Relaxed structures: R-3c RhF3(01-12) on P63mc ZnO(10-10)

2 cells of RhF3(01-12) on 3 of ZnO(10-10), with [01-1-1] along [0001]; the film is strained by +0.2% and −2.0% in the plane and +0.9% along its normal. The learned potential PET-MAD placed the film on the substrate, for up to three pairs of terminations. DFT then relaxed up to 6 Å on each side of the interface, with the rest of the substrate held and the rest of the film rigid, and the same atoms of each slab alone.

The strained slab of R-3c RhF3(01-12) alone (84 F and 28 Rh atoms), relaxed in r2SCAN+rVV10:
112
Lattice="0 5.2019 0 -9.6961 0 0 0 0 38.4" pbc="T T F"
F -9.155 3.514 6.747
F -4.307 3.514 6.746
F -7.524 1.579 7.757
F -2.676 1.579 7.757
F -6.747 4.192 7.763
F -1.899 4.192 7.763
Rh -5.924 0.641 8.44
Rh -1.076 0.641 8.44
Rh -8.344 3.251 8.425
Rh -3.496 3.251 8.425
F -5.11 2.325 9.076
F -0.262 2.326 9.076
F -9.124 4.942 9.059
F -4.276 4.942 9.059
F -6.674 0.428 10.223
F -1.826 0.428 10.223
F -7.436 3.025 10.232
F -2.588 3.025 10.232
F -9.027 1.109 11.393
F -4.179 1.109 11.392
F -5.03 3.713 11.391
F -0.182 3.713 11.391
Rh -5.818 0.207 12.007
Rh -0.97 0.207 12.007
Rh -8.238 2.807 12.01
Rh -3.389 2.807 12.009
F -6.615 1.897 12.641
F -1.767 1.897 12.641
F -7.45 4.497 12.635
F -2.602 4.497 12.635
F -9.043 2.587 13.805
F -4.195 2.587 13.805
F -5.02 5.185 13.804
F -0.172 5.185 13.804
F -7.446 0.677 14.97
F -2.598 0.677 14.97
F -6.617 3.276 14.973
F -1.768 3.276 14.973
Rh -8.245 2.366 15.603
Rh -3.397 2.366 15.603
Rh -5.818 4.965 15.602
Rh -0.971 4.965 15.602
F -5.026 1.454 16.231
F -0.178 1.454 16.231
F -9.039 4.057 16.236
F -4.191 4.057 16.236
F -7.444 2.143 17.4
F -2.596 2.143 17.4
F -6.619 4.747 17.4
F -1.771 4.747 17.4
F -9.04 0.234 18.569
F -4.192 0.234 18.569
F -5.021 2.837 18.565
F -0.173 2.837 18.565
Rh -8.242 1.923 19.198
Rh -3.394 1.923 19.198
Rh -5.821 4.526 19.199
Rh -0.973 4.526 19.199
F -6.615 1.015 19.832
F -1.767 1.015 19.832
F -7.45 3.614 19.826
F -2.602 3.614 19.826
F -9.043 1.705 20.996
F -4.195 1.705 20.996
F -5.02 4.303 20.995
F -0.172 4.303 20.995
F -6.617 2.393 22.164
F -1.768 2.393 22.164
F -7.446 4.997 22.161
F -2.598 4.997 22.161
Rh -8.245 1.484 22.794
Rh -3.397 1.484 22.794
Rh -5.818 4.083 22.793
Rh -0.971 4.083 22.793
F -5.026 0.572 23.422
F -0.178 0.572 23.422
F -9.039 3.175 23.427
F -4.191 3.175 23.427
F -7.444 1.261 24.591
F -2.596 1.261 24.591
F -6.619 3.865 24.591
F -1.771 3.865 24.591
F -5.021 1.955 25.756
F -0.173 1.955 25.756
F -9.04 4.553 25.759
F -4.192 4.553 25.759
Rh -8.251 1.039 26.386
Rh -3.402 1.039 26.386
Rh -5.822 3.641 26.393
Rh -0.974 3.641 26.393
F -6.616 0.133 27.011
F -1.768 0.133 27.011
F -7.46 2.732 27.008
F -2.612 2.732 27.008
F -9.046 0.825 28.173
F -4.198 0.825 28.173
F -4.99 3.417 28.181
F -0.142 3.417 28.181
F -6.541 1.505 29.354
F -1.693 1.505 29.354
F -7.383 4.101 29.356
F -2.535 4.101 29.356
Rh -8.159 0.59 29.985
Rh -3.311 0.59 29.985
Rh -5.732 3.2 29.99
Rh -0.884 3.2 29.99
F -4.913 4.867 30.645
F -0.065 4.867 30.645
F -8.966 2.267 30.672
F -4.118 2.267 30.672
F -7.386 0.329 31.676
F -2.538 0.329 31.676
